Relaxed structures: P21/c La2SiO5(100) on R-3c AlF3(10-14)

2 cells of La2SiO5(100) on 3 of AlF3(10-14), with [001] along [20-2-1]; the film is strained by −1.2% and −4.1% in the plane and +3.1% along its normal. The learned potential PET-MAD placed the film on the substrate, for up to three pairs of terminations. DFT then relaxed up to 6 Å on each side of the interface, with the rest of the substrate held and the rest of the film rigid, and the same atoms of each slab alone.

The strained slab of P21/c La2SiO5(100) alone (48 La, 120 O and 24 Si atoms), relaxed in r2SCAN+rVV10:
192
Lattice="0 6.9255 0 -14.3854 0 0 0 0 38.4" pbc="T T F"
O -11.991 1.526 6.71
O -4.799 1.525 6.71
O -9.513 2.785 6.683
O -2.321 2.785 6.682
O -7.42 4.99 6.705
O -0.227 4.99 6.706
O -9.899 6.247 6.686
O -2.706 6.246 6.685
La -7.194 2.684 6.791
La -0.002 2.684 6.791
La -12.218 6.146 6.788
La -5.025 6.145 6.788
Si -10.938 2.59 7.376
Si -3.745 2.59 7.375
Si -8.473 6.051 7.376
Si -1.281 6.051 7.376
O -7.46 0.438 7.461
O -0.268 0.438 7.46
O -11.953 3.9 7.46
O -4.761 3.9 7.459
O -10.662 2.315 9.012
O -3.469 2.315 9.012
O -8.746 5.773 9.012
O -1.553 5.773 9.012
O -14.265 2.734 9.085
O -7.072 2.734 9.085
O -12.338 6.194 9.083
O -5.145 6.194 9.083
La -14.21 0.442 9.923
La -7.017 0.442 9.923
La -12.392 3.905 9.925
La -5.199 3.905 9.925
La -10.569 0.176 10.329
La -3.377 0.176 10.329
La -8.839 3.638 10.337
La -1.646 3.638 10.337
O -8.768 1.399 11.185
O -1.576 1.399 11.185
O -12.511 1.696 11.247
O -5.318 1.696 11.247
O -10.64 4.868 11.189
O -3.447 4.868 11.189
O -14.094 5.159 11.252
O -6.901 5.159 11.252
O -11.026 0.279 12.791
O -3.833 0.279 12.791
Si -12.117 1.499 12.829
Si -4.924 1.499 12.829
O -8.376 3.729 12.794
O -1.183 3.729 12.794
Si -7.291 4.963 12.836
Si -0.098 4.963 12.836
O -11.228 2.736 13.411
O -4.035 2.736 13.411
O -8.187 6.183 13.427
O -0.995 6.183 13.427
La -8.941 1.572 13.652
La -1.749 1.572 13.652
La -10.472 5.047 13.652
La -3.279 5.047 13.652
O -13.355 1.253 13.817
O -6.163 1.253 13.817
O -13.237 4.769 13.826
O -6.045 4.769 13.826
O -9.768 3.344 15.504
O -2.576 3.344 15.504
O -9.648 6.859 15.518
O -2.455 6.859 15.518
La -12.532 3.07 15.68
La -5.339 3.07 15.68
La -14.069 6.546 15.68
La -6.876 6.546 15.68
O -7.626 1.935 15.903
O -0.433 1.935 15.903
O -11.779 5.377 15.92
O -4.586 5.377 15.92
O -11.981 0.91 16.536
O -4.788 0.91 16.536
Si -8.522 3.154 16.495
Si -1.329 3.154 16.495
O -7.439 4.389 16.539
O -0.246 4.389 16.539
Si -10.89 6.613 16.501
Si -3.697 6.613 16.501
O -8.906 2.943 18.08
O -1.714 2.943 18.08
O -12.397 3.244 18.142
O -5.204 3.244 18.142
O -10.516 6.429 18.091
O -3.324 6.429 18.091
O -14.204 6.697 18.148
O -7.012 6.697 18.148
La -12.391 1.01 19.014
La -5.198 1.01 19.014
La -14.217 4.468 19.012
La -7.025 4.468 19.012
La -8.788 0.72 19.391
La -1.596 0.72 19.391
La -10.616 4.181 19.387
La -3.423 4.181 19.387
O -10.61 1.944 20.257
O -3.417 1.944 20.257
O -14.101 2.246 20.321
O -6.909 2.246 20.321
O -8.801 5.418 20.254
O -1.609 5.418 20.254
O -12.495 5.686 20.311
O -5.302 5.686 20.311
O -8.376 0.803 21.865
O -1.183 0.803 21.865
Si -7.291 2.037 21.906
Si -0.098 2.037 21.906
O -11.026 4.279 21.861
O -3.833 4.279 21.861
Si -12.117 5.499 21.9
Si -4.924 5.499 21.9
O -8.187 3.257 22.497
O -0.995 3.257 22.497
O -11.228 6.736 22.481
O -4.035 6.736 22.481
La -10.472 2.121 22.722
La -3.279 2.121 22.722
La -8.941 5.572 22.723
La -1.749 5.572 22.723
O -13.237 1.844 22.896
O -6.045 1.844 22.896
O -13.355 5.253 22.888
O -6.163 5.253 22.888
O -9.768 0.418 24.574
O -2.576 0.418 24.574
O -9.648 3.933 24.588
O -2.455 3.933 24.588
La -12.532 0.144 24.75
La -5.339 0.144 24.75
La -14.069 3.621 24.751
La -6.876 3.621 24.751
O -11.779 2.452 24.991
O -4.586 2.452 24.991
O -7.626 5.934 24.973
O -0.433 5.934 24.973
Si -8.522 0.229 25.565
Si -1.329 0.229 25.565
O -7.439 1.463 25.61
O -0.246 1.463 25.61
Si -10.89 3.688 25.572
Si -3.697 3.688 25.572
O -11.981 4.91 25.607
O -4.788 4.91 25.607
O -8.919 0.033 27.14
O -1.726 0.033 27.14
O -10.494 3.496 27.146
O -3.301 3.496 27.146
O -12.373 0.32 27.197
O -5.181 0.32 27.197
O -14.232 3.792 27.201
O -7.039 3.792 27.201
La -14.159 1.553 28.069
La -6.966 1.553 28.069
La -12.445 5.016 28.077
La -5.252 5.016 28.077
La -10.616 1.286 28.469
La -3.424 1.286 28.469
La -8.795 4.749 28.47
La -1.602 4.749 28.47
O -8.74 2.446 29.325
O -1.547 2.446 29.325
O -10.67 5.913 29.329
O -3.478 5.913 29.329
O -12.342 2.875 29.374
O -5.15 2.875 29.374
O -14.269 6.344 29.371
O -7.076 6.344 29.371
O -11.055 1.288 30.919
O -3.862 1.288 30.919
O -8.35 4.748 30.916
O -1.157 4.748 30.916
Si -12.058 2.601 31.009
Si -4.865 2.601 31.009
Si -7.353 6.064 31.007
Si -0.16 6.064 31.007
La -8.616 2.507 31.623
La -1.424 2.507 31.623
La -10.797 5.973 31.627
La -3.604 5.973 31.627
O -8.399 0.205 31.668
O -1.207 0.205 31.668
O -13.482 2.392 31.691
O -6.289 2.392 31.691
O -11.014 3.673 31.664
O -3.822 3.673 31.664
O -13.118 5.859 31.682
O -5.926 5.859 31.682

The interface (48 Al, 144 F, 48 La, 120 O and 24 Si atoms), relaxed in r2SCAN+rVV10:
384
Lattice="0 6.9255 0 -14.3854 0 0 0 0 60.48" pbc="T T F"
F -12.746 1.26 6.741
F -7.95 1.26 6.741
F -3.155 1.26 6.741
F -11.267 4.708 6.72
F -6.472 4.708 6.72
F -1.677 4.708 6.72
Al -12.034 1.037 8.21
Al -7.239 1.037 8.21
Al -2.444 1.037 8.21
Al -11.946 4.495 8.205
Al -7.151 4.495 8.205
Al -2.356 4.495 8.205
F -11.488 2.756 8.309
F -6.693 2.756 8.309
F -1.898 2.756 8.309
F -12.478 6.22 8.308
F -7.683 6.22 8.308
F -2.888 6.22 8.308
F -10.513 0.62 9.069
F -5.718 0.62 9.069
F -0.922 0.62 9.069
F -13.463 4.078 9.068
F -8.667 4.078 9.068
F -3.872 4.078 9.068
F -12.982 1.332 9.678
F -8.187 1.332 9.678
F -3.392 1.332 9.678
F -10.991 4.795 9.669
F -6.195 4.795 9.669
F -1.4 4.795 9.669
Al -9.613 0.869 10.636
Al -4.818 0.869 10.636
Al -0.022 0.869 10.636
Al -14.364 4.331 10.634
Al -9.569 4.331 10.634
Al -4.774 4.331 10.634
F -10.094 2.608 10.657
F -5.299 2.608 10.657
F -0.504 2.608 10.657
F -13.885 6.071 10.656
F -9.09 6.071 10.656
F -4.295 6.071 10.656
F -11.064 0.449 11.601
F -6.269 0.449 11.601
F -1.473 0.449 11.601
F -12.915 3.911 11.602
F -8.12 3.911 11.602
F -3.325 3.911 11.602
F -13.454 1.129 12.152
F -8.658 1.129 12.152
F -3.863 1.129 12.152
F -10.524 4.591 12.15
F -5.729 4.591 12.15
F -0.934 4.591 12.15
Al -11.988 0.713 13.13
Al -7.193 0.713 13.13
Al -2.398 0.713 13.13
F -11.503 2.445 13.13
F -6.708 2.445 13.13
F -1.913 2.445 13.13
Al -11.988 4.176 13.13
Al -7.193 4.176 13.13
Al -2.398 4.176 13.13
F -12.472 5.907 13.13
F -7.677 5.907 13.13
F -2.882 5.907 13.13
F -10.547 0.306 14.125
F -5.752 0.306 14.125
F -0.957 0.306 14.125
F -13.429 3.769 14.125
F -8.634 3.769 14.125
F -3.839 3.769 14.125
F -12.944 0.977 14.629
F -8.149 0.977 14.629
F -3.354 0.977 14.629
F -11.031 4.44 14.629
F -6.236 4.44 14.629
F -1.441 4.44 14.629
Al -9.59 0.571 15.624
Al -4.795 0.571 15.624
Al 0 0.571 15.624
F -10.075 2.302 15.624
F -5.28 2.302 15.624
F -0.485 2.302 15.624
Al -9.59 4.033 15.624
Al -4.795 4.033 15.624
Al 0 4.033 15.624
F -13.901 5.765 15.624
F -9.106 5.765 15.624
F -4.311 5.765 15.624
F -11.031 0.164 16.619
F -6.236 0.164 16.619
F -1.441 0.164 16.619
F -12.944 3.627 16.619
F -8.149 3.627 16.619
F -3.354 3.627 16.619
F -13.429 0.835 17.123
F -8.634 0.835 17.123
F -3.839 0.835 17.123
F -10.547 4.298 17.123
F -5.752 4.298 17.123
F -0.957 4.298 17.123
Al -11.988 0.428 18.118
Al -7.193 0.428 18.118
Al -2.398 0.428 18.118
F -11.503 2.159 18.118
F -6.708 2.159 18.118
F -1.913 2.159 18.118
Al -11.988 3.891 18.118
Al -7.193 3.891 18.118
Al -2.398 3.891 18.118
F -12.472 5.622 18.118
F -7.677 5.622 18.118
F -2.882 5.622 18.118
F -10.547 0.021 19.114
F -5.752 0.021 19.114
F -0.957 0.021 19.114
F -13.429 3.484 19.114
F -8.634 3.484 19.114
F -3.839 3.484 19.114
F -12.944 0.692 19.618
F -8.149 0.692 19.618
F -3.354 0.692 19.618
F -11.031 4.155 19.618
F -6.236 4.155 19.618
F -1.441 4.155 19.618
Al -9.59 0.285 20.613
Al -4.795 0.285 20.613
Al 0 0.285 20.613
F -10.075 2.017 20.613
F -5.28 2.017 20.613
F -0.485 2.017 20.613
Al -9.59 3.748 20.613
Al -4.795 3.748 20.613
Al 0 3.748 20.613
F -13.901 5.479 20.613
F -9.106 5.479 20.613
F -4.311 5.479 20.613
F -12.925 3.288 21.569
F -3.365 3.304 21.597
F -8.116 3.414 21.614
F -11.049 6.745 21.571
F -6.233 6.769 21.584
F -1.479 6.874 21.609
F -13.441 0.53 22.145
F -8.617 0.514 22.122
F -3.901 0.595 22.138
F -10.533 3.993 22.144
F -0.984 3.983 22.111
F -5.687 4.051 22.138
Al -11.987 0.063 23.05
F -6.66 1.897 23.038
Al -11.978 3.524 23.045
F -2.957 5.367 23.037
Al -7.059 0.153 23.131
F -11.461 1.789 23.066
Al -2.524 3.626 23.126
F -12.502 5.253 23.074
Al -2.532 0.169 23.168
F -1.985 1.887 23.186
Al -7.058 3.63 23.183
F -7.617 5.348 23.195
F -8.634 3.063 23.939
F -0.973 6.505 23.923
F -13.387 3.013 24.034
F -10.579 6.486 24.05
F -3.867 3.381 24.22
F -5.687 6.842 24.176
F -1.425 3.924 24.537
F -8.137 0.448 24.57
F -11.127 3.722 24.647
F -12.851 0.276 24.653
F -3.267 0.384 24.792
F -6.298 3.828 24.77
Al -9.572 3.242 25.342
Al -0.028 6.711 25.316
F -10.225 1.569 25.43
F -0.389 1.554 25.405
Al -0.064 3.336 25.377
F -13.771 5.035 25.407
Al -9.516 6.814 25.401
F -9.276 5.018 25.49
F -5.005 1.952 25.849
F -4.471 5.396 25.818
Al -4.832 0.191 26.1
Al -4.577 3.651 26.116
F -6.524 0.045 26.536
F -2.872 3.517 26.527
F -8.603 2.964 26.693
F -0.921 6.461 26.721
F -0.023 3.247 27.043
F -9.356 6.802 27.062
O -4.273 0.358 27.805
O -5.075 3.835 27.829
O -12.057 0.594 28.616
O -11.683 4.052 28.585
La -7.563 0.685 28.691
La -1.804 4.144 28.693
La -14.371 0.731 28.827
O -2.302 1.892 28.845
La -9.368 4.198 28.829
O -7.058 5.362 28.862
O -9.681 1.901 29.05
O -14.062 5.349 28.979
Si -3.334 0.665 29.089
Si -6.029 4.132 29.102
O -7.065 2.878 29.354
O -2.303 6.335 29.36
Si -10.743 0.761 29.498
Si -12.998 4.225 29.467
O -14.028 2.933 29.611
O -9.714 6.394 29.622
O -4.05 0.831 30.584
O -5.317 4.292 30.597
O -1.996 4.065 31.049
O -7.36 0.601 31.055
O -0.166 0.615 31.139
O -11.108 0.961 31.109
O -9.191 4.086 31.149
O -12.635 4.443 31.077
La -7.325 2.85 31.826
La -2.037 6.315 31.827
La -0.145 2.888 31.989
La -9.209 6.347 32.001
La -3.782 3.092 32.196
La -5.578 6.558 32.2
La -10.97 3.129 32.335
La -12.776 6.591 32.344
O -5.561 1.851 33.075
O -3.795 5.308 33.078
O -9.026 1.635 33.215
O -1.923 1.589 33.187
O -12.808 1.919 33.221
O -7.428 5.049 33.194
O -0.328 5.095 33.219
O -10.942 5.371 33.226
Si -9.458 1.803 34.789
Si -2.265 1.803 34.789
O -10.549 3.023 34.751
O -3.356 3.023 34.751
Si -14.284 5.265 34.795
Si -7.091 5.265 34.795
O -13.199 6.498 34.754
O -6.006 6.498 34.754
O -10.347 0.566 35.37
O -3.154 0.566 35.37
O -13.388 4.045 35.386
O -6.195 4.045 35.386
La -12.633 1.73 35.612
La -5.441 1.73 35.612
La -11.103 5.181 35.611
La -3.91 5.181 35.611
O -8.22 2.049 35.777
O -1.027 2.049 35.777
O -8.337 5.458 35.785
O -1.145 5.458 35.785
O -11.927 3.369 37.477
O -4.734 3.369 37.477
O -11.806 6.884 37.464
O -4.614 6.884 37.464
La -9.043 0.232 37.639
La -1.85 0.232 37.639
La -7.506 3.681 37.64
La -0.313 3.681 37.64
O -13.949 1.368 37.863
O -6.756 1.368 37.863
O -9.796 4.851 37.88
O -2.603 4.851 37.88
Si -13.053 0.148 38.455
Si -5.86 0.148 38.455
O -9.594 2.392 38.496
O -2.401 2.392 38.496
Si -10.684 3.614 38.461
Si -3.492 3.614 38.461
O -14.136 5.839 38.499
O -6.943 5.839 38.499
O -12.668 0.359 40.04
O -5.476 0.359 40.04
O -9.178 0.059 40.101
O -1.985 0.059 40.101
O -7.37 3.531 40.107
O -0.178 3.531 40.107
O -11.059 3.799 40.051
O -3.866 3.799 40.051
La -9.184 2.292 40.973
La -1.991 2.292 40.973
La -7.357 5.759 40.972
La -0.165 5.759 40.972
La -10.959 6.046 41.347
La -3.767 6.046 41.347
La -12.786 2.583 41.351
La -5.594 2.583 41.351
O -10.965 1.358 42.217
O -3.772 1.358 42.217
O -12.773 4.81 42.213
O -5.581 4.81 42.213
O -7.474 1.056 42.28
O -0.281 1.056 42.28
O -9.08 4.542 42.271
O -1.887 4.542 42.271
O -13.199 2.499 43.824
O -6.006 2.499 43.824
O -10.549 5.949 43.821
O -3.356 5.949 43.821
Si -14.284 1.265 43.866
Si -7.091 1.265 43.866
Si -9.458 4.728 43.859
Si -2.265 4.728 43.859
O -10.347 3.492 44.441
O -3.154 3.492 44.441
O -13.388 0.045 44.457
O -6.195 0.045 44.457
La -11.103 1.181 44.682
La -3.91 1.181 44.682
La -12.633 4.655 44.682
La -5.441 4.655 44.682
O -8.22 4.974 44.847
O -1.027 4.974 44.847
O -8.337 1.459 44.856
O -1.145 1.459 44.856
O -11.806 2.884 46.534
O -4.614 2.884 46.534
O -11.927 6.294 46.548
O -4.734 6.294 46.548
La -9.043 3.158 46.709
La -1.85 3.158 46.709
La -7.506 6.607 46.71
La -0.313 6.607 46.71
O -13.949 4.293 46.933
O -6.756 4.293 46.933
O -9.796 0.851 46.95
O -2.603 0.851 46.95
Si -13.053 3.074 47.525
Si -5.86 3.074 47.525
Si -10.684 6.54 47.531
Si -3.492 6.54 47.531
O -14.136 1.839 47.569
O -6.943 1.839 47.569
O -9.594 5.318 47.566
O -2.401 5.318 47.566
O -12.656 3.269 49.099
O -5.463 3.269 49.099
O -11.081 6.732 49.106
O -3.888 6.732 49.106
O -9.201 2.982 49.157
O -2.009 2.982 49.157
O -7.343 6.436 49.161
O -0.15 6.436 49.161
La -7.416 1.749 50.028
La -0.223 1.749 50.028
La -9.13 5.212 50.036
La -1.937 5.212 50.036
La -10.958 2.016 50.428
La -3.766 2.016 50.428
La -12.78 5.479 50.429
La -5.587 5.479 50.429
O -9.232 0.427 51.334
O -2.04 0.427 51.334
O -12.835 0.856 51.285
O -5.642 0.856 51.285
O -7.306 3.884 51.331
O -0.113 3.884 51.331
O -10.905 4.314 51.288
O -3.712 4.314 51.288
O -10.52 2.014 52.879
O -3.327 2.014 52.879
O -13.225 5.48 52.876
O -6.032 5.48 52.876
Si -9.517 0.702 52.969
Si -2.324 0.702 52.969
Si -14.222 4.164 52.967
Si -7.029 4.164 52.967
La -12.959 0.795 53.582
La -5.766 0.795 53.582
O -13.175 3.097 53.627
O -5.983 3.097 53.627
La -10.778 4.254 53.587
La -3.586 4.254 53.587
O -8.456 4.369 53.642
O -1.264 4.369 53.642
O -10.56 6.555 53.624
O -3.367 6.555 53.624
O -8.093 0.91 53.651
O -0.9 0.91 53.651

The interface (48 Al, 144 F, 48 La, 120 O and 24 Si atoms), relaxed in r2SCAN+rVV10:
384
Lattice="0 6.9255 0 -14.3854 0 0 0 0 60.48" pbc="T T F"
F -11.552 4.646 6.61
F -6.757 4.646 6.61
F -1.962 4.646 6.61
F -12.592 1.227 6.674
F -7.797 1.227 6.674
F -3.002 1.227 6.674
Al -12.003 1.037 8.196
Al -7.208 1.037 8.196
Al -2.413 1.037 8.196
Al -11.99 4.486 8.182
Al -7.195 4.486 8.182
Al -2.4 4.486 8.182
F -11.479 2.761 8.315
F -6.684 2.761 8.315
F -1.889 2.761 8.315
F -12.471 6.227 8.317
F -7.676 6.227 8.317
F -2.881 6.227 8.317
F -10.483 0.613 9.046
F -5.688 0.613 9.046
F -0.893 0.613 9.046
F -13.491 4.066 9.045
F -8.696 4.066 9.045
F -3.901 4.066 9.045
F -10.997 4.793 9.629
F -6.202 4.793 9.629
F -1.407 4.793 9.629
F -12.975 1.341 9.654
F -8.18 1.341 9.654
F -3.385 1.341 9.654
Al -9.602 0.867 10.616
Al -4.807 0.867 10.616
Al -0.012 0.867 10.616
F -10.091 2.601 10.646
F -5.296 2.601 10.646
F -0.501 2.601 10.646
Al -14.378 4.33 10.609
Al -9.583 4.33 10.609
Al -4.788 4.33 10.609
F -13.881 6.068 10.632
F -9.085 6.068 10.632
F -4.29 6.068 10.632
F -11.058 0.432 11.579
F -6.263 0.432 11.579
F -1.468 0.432 11.579
F -12.924 3.917 11.587
F -8.129 3.917 11.587
F -3.334 3.917 11.587
F -13.449 1.127 12.129
F -8.654 1.127 12.129
F -3.858 1.127 12.129
F -10.541 4.591 12.118
F -5.746 4.591 12.118
F -0.951 4.591 12.118
Al -11.988 0.713 13.107
Al -7.193 0.713 13.107
Al -2.398 0.713 13.107
F -11.503 2.445 13.107
F -6.708 2.445 13.107
F -1.913 2.445 13.107
Al -11.988 4.176 13.107
Al -7.193 4.176 13.107
Al -2.398 4.176 13.107
F -12.472 5.907 13.107
F -7.677 5.907 13.107
F -2.882 5.907 13.107
F -10.547 0.306 14.102
F -5.752 0.306 14.102
F -0.957 0.306 14.102
F -13.429 3.769 14.102
F -8.634 3.769 14.102
F -3.839 3.769 14.102
F -12.944 0.977 14.606
F -8.149 0.977 14.606
F -3.354 0.977 14.606
F -11.031 4.44 14.606
F -6.236 4.44 14.606
F -1.441 4.44 14.606
Al -9.59 0.571 15.601
Al -4.795 0.571 15.601
Al 0 0.571 15.601
F -10.075 2.302 15.601
F -5.28 2.302 15.601
F -0.485 2.302 15.601
Al -9.59 4.033 15.601
Al -4.795 4.033 15.601
Al 0 4.033 15.601
F -13.901 5.765 15.601
F -9.106 5.765 15.601
F -4.311 5.765 15.601
F -11.031 0.164 16.596
F -6.236 0.164 16.596
F -1.441 0.164 16.596
F -12.944 3.627 16.596
F -8.149 3.627 16.596
F -3.354 3.627 16.596
F -13.429 0.835 17.1
F -8.634 0.835 17.1
F -3.839 0.835 17.1
F -10.547 4.298 17.1
F -5.752 4.298 17.1
F -0.957 4.298 17.1
Al -11.988 0.428 18.096
Al -7.193 0.428 18.096
Al -2.398 0.428 18.096
F -11.503 2.159 18.096
F -6.708 2.159 18.096
F -1.913 2.159 18.096
Al -11.988 3.891 18.096
Al -7.193 3.891 18.096
Al -2.398 3.891 18.096
F -12.472 5.622 18.096
F -7.677 5.622 18.096
F -2.882 5.622 18.096
F -10.547 0.021 19.091
F -5.752 0.021 19.091
F -0.957 0.021 19.091
F -13.429 3.484 19.091
F -8.634 3.484 19.091
F -3.839 3.484 19.091
F -12.944 0.692 19.595
F -8.149 0.692 19.595
F -3.354 0.692 19.595
F -11.031 4.155 19.595
F -6.236 4.155 19.595
F -1.441 4.155 19.595
Al -9.59 0.285 20.59
Al -4.795 0.285 20.59
Al 0 0.285 20.59
F -10.075 2.017 20.59
F -5.28 2.017 20.59
F -0.485 2.017 20.59
Al -9.59 3.748 20.59
Al -4.795 3.748 20.59
Al 0 3.748 20.59
F -13.901 5.479 20.59
F -9.106 5.479 20.59
F -4.311 5.479 20.59
F -3.352 3.263 21.537
F -6.238 6.724 21.534
F -12.926 3.362 21.566
F -8.11 3.377 21.583
F -11.049 6.82 21.566
F -1.48 6.831 21.581
F -8.612 0.467 22.11
F -13.447 0.592 22.105
F -3.9 0.563 22.122
F -0.981 3.93 22.109
F -5.683 4.026 22.126
F -10.527 4.058 22.105
Al -11.992 0.201 23.033
F -6.633 1.814 22.984
Al -11.978 3.661 23.032
F -2.959 5.279 22.983
Al -7.041 0.069 23.098
Al -2.538 0.085 23.147
F -11.485 1.926 23.051
Al -2.547 3.535 23.098
F -12.477 5.388 23.052
F -1.971 1.818 23.202
Al -7.047 3.546 23.152
F -7.614 5.277 23.209
F -8.647 3.148 23.924
F -0.94 6.613 23.92
F -3.921 3.081 24.085
F -13.385 3.247 24.065
F -5.659 6.551 24.075
F -10.588 6.712 24.071
F -8.058 0.518 24.544
F -1.533 3.989 24.545
F -12.879 0.495 24.601
F -11.093 3.948 24.6
F -3.302 0.094 24.768
F -6.274 3.559 24.765
Al -0.047 0.083 25.32
Al -9.54 3.542 25.326
Al -9.495 0.162 25.386
F -10.205 1.841 25.417
Al -0.092 3.625 25.377
F -13.771 5.306 25.407
F -0.31 1.842 25.51
F -9.293 5.304 25.524
F -5.215 1.39 25.772
F -4.344 4.851 25.759
Al -4.691 3.096 25.998
Al -4.857 6.558 26.001
F -3.019 2.641 26.371
F -6.526 6.103 26.376
F -8.485 3.229 26.591
F -1.079 6.695 26.603
F -9.204 0.342 27.022
F -0.333 3.8 27.02
O -5.204 3.097 27.727
O -4.329 6.554 27.727
O -11.768 2.683 28.491
O -12.137 6.146 28.497
O -14.146 1.359 28.636
La -1.939 2.518 28.578
O -9.764 4.821 28.646
La -7.591 5.984 28.582
O -7.04 1.302 28.683
La -9.459 2.453 28.747
O -2.488 4.762 28.682
La -0.061 5.916 28.745
Si -6.112 2.597 28.977
Si -3.415 6.058 28.975
O -2.291 0.297 29.3
Si -13.107 2.416 29.311
O -7.235 3.762 29.302
Si -10.799 5.881 29.32
O -9.774 0.24 29.546
O -14.132 3.701 29.54
O -5.379 2.434 30.465
O -4.141 5.895 30.468
O -12.764 2.101 30.913
O -11.147 5.57 30.92
O -2.079 2.575 30.951
O -7.44 6.043 30.955
O -9.282 2.561 31.064
O -0.237 6.026 31.06
La -2.112 0.322 31.746
La -7.408 3.786 31.747
La -9.288 0.268 31.895
La -0.231 3.728 31.889
La -5.656 0.086 32.092
La -3.863 3.551 32.085
La -12.834 0.006 32.232
La -11.074 3.47 32.225
O -3.884 1.339 32.976
O -5.635 4.796 32.972
O -11.027 1.246 33.118
O -0.397 1.53 33.113
O -7.513 1.577 33.09
O -12.882 4.701 33.114
O -9.12 4.992 33.108
O -2.002 5.038 33.084
O -13.28 0.125 34.649
O -6.087 0.125 34.649
O -10.63 3.601 34.646
O -3.437 3.601 34.646
Si -14.365 1.359 34.691
Si -7.172 1.359 34.691
Si -9.539 4.821 34.684
Si -2.346 4.821 34.684
O -13.469 2.579 35.282
O -6.276 2.579 35.282
O -10.428 6.057 35.266
O -3.235 6.057 35.266
La -11.184 1.443 35.506
La -3.991 1.443 35.506
La -12.714 4.894 35.507
La -5.522 4.894 35.507
O -8.418 1.165 35.68
O -1.226 1.165 35.68
O -8.3 4.575 35.672
O -1.108 4.575 35.672
O -12.008 3.255 37.372
O -4.815 3.255 37.372
O -11.887 6.665 37.359
O -4.695 6.665 37.359
La -7.587 2.942 37.535
La -0.394 2.942 37.535
La -9.124 6.392 37.534
La -1.931 6.392 37.534
O -9.877 1.773 37.775
O -2.684 1.773 37.775
O -14.03 5.256 37.758
O -6.837 5.256 37.758
Si -13.134 6.476 38.35
Si -5.941 6.476 38.35
O -14.217 0.785 38.394
O -7.024 0.785 38.394
Si -10.765 3.009 38.356
Si -3.573 3.009 38.356
O -9.675 4.231 38.391
O -2.482 4.231 38.391
O -11.139 2.825 39.946
O -3.947 2.825 39.946
O -12.749 6.265 39.935
O -5.557 6.265 39.935
O -7.451 3.092 40.003
O -0.259 3.092 40.003
O -9.259 6.565 39.996
O -2.066 6.565 39.996
La -7.438 0.864 40.867
La -0.246 0.864 40.867
La -9.265 4.332 40.869
La -2.072 4.332 40.869
La -11.04 0.578 41.242
La -3.847 0.578 41.242
La -12.867 4.041 41.246
La -5.675 4.041 41.246
O -12.854 1.814 42.108
O -5.662 1.814 42.108
O -11.046 5.266 42.112
O -3.853 5.266 42.112
O -9.161 2.082 42.166
O -1.968 2.082 42.166
O -7.554 5.567 42.176
O -0.362 5.567 42.176
O -10.63 0.675 43.716
O -3.437 0.675 43.716
O -13.28 4.125 43.72
O -6.087 4.125 43.72
Si -9.539 1.895 43.755
Si -2.346 1.895 43.755
Si -14.365 5.359 43.761
Si -7.172 5.359 43.761
O -10.428 3.132 44.336
O -3.235 3.132 44.336
O -13.469 6.578 44.352
O -6.276 6.578 44.352
La -12.714 1.968 44.578
La -5.522 1.968 44.578
La -11.184 5.443 44.577
La -3.991 5.443 44.577
O -8.3 1.649 44.743
O -1.108 1.649 44.743
O -8.418 5.165 44.751
O -1.226 5.165 44.751
O -12.008 0.33 46.443
O -4.815 0.33 46.443
O -11.887 3.74 46.429
O -4.695 3.74 46.429
La -7.587 0.017 46.605
La -0.394 0.017 46.605
La -9.124 3.466 46.605
La -1.931 3.466 46.605
O -14.03 2.33 46.828
O -6.837 2.33 46.828
O -9.877 5.773 46.846
O -2.684 5.773 46.846
Si -10.765 0.084 47.427
Si -3.573 0.084 47.427
Si -13.134 3.55 47.42
Si -5.941 3.55 47.42
O -9.675 1.306 47.462
O -2.482 1.306 47.462
O -14.217 4.785 47.465
O -7.024 4.785 47.465
O -12.737 3.354 48.994
O -5.544 3.354 48.994
O -11.162 6.818 49.001
O -3.969 6.818 49.001
O -7.424 0.188 49.056
O -0.231 0.188 49.056
O -9.282 3.642 49.052
O -2.09 3.642 49.052
La -9.211 1.412 49.931
La -2.018 1.412 49.931
La -7.497 4.875 49.924
La -0.304 4.875 49.924
La -12.861 1.145 50.325
La -5.668 1.145 50.325
La -11.039 4.608 50.323
La -3.846 4.608 50.323
O -10.986 2.309 51.183
O -3.793 2.309 51.183
O -7.387 2.74 51.226
O -0.194 2.74 51.226
O -12.916 5.768 51.18
O -5.723 5.768 51.18
O -9.313 6.196 51.229
O -2.121 6.196 51.229
O -13.306 1.143 52.771
O -6.113 1.143 52.771
O -10.601 4.61 52.774
O -3.408 4.61 52.774
Si -14.303 2.46 52.862
Si -7.11 2.46 52.862
Si -9.598 5.922 52.864
Si -2.405 5.922 52.864
O -10.641 0.069 53.519
O -3.448 0.069 53.519
O -8.537 2.255 53.537
O -1.344 2.255 53.537
La -10.859 2.369 53.482
La -3.667 2.369 53.482
O -13.256 3.526 53.522
O -6.064 3.526 53.522
O -8.174 5.713 53.546
O -0.981 5.713 53.546
La -13.039 5.828 53.477
La -5.847 5.828 53.477
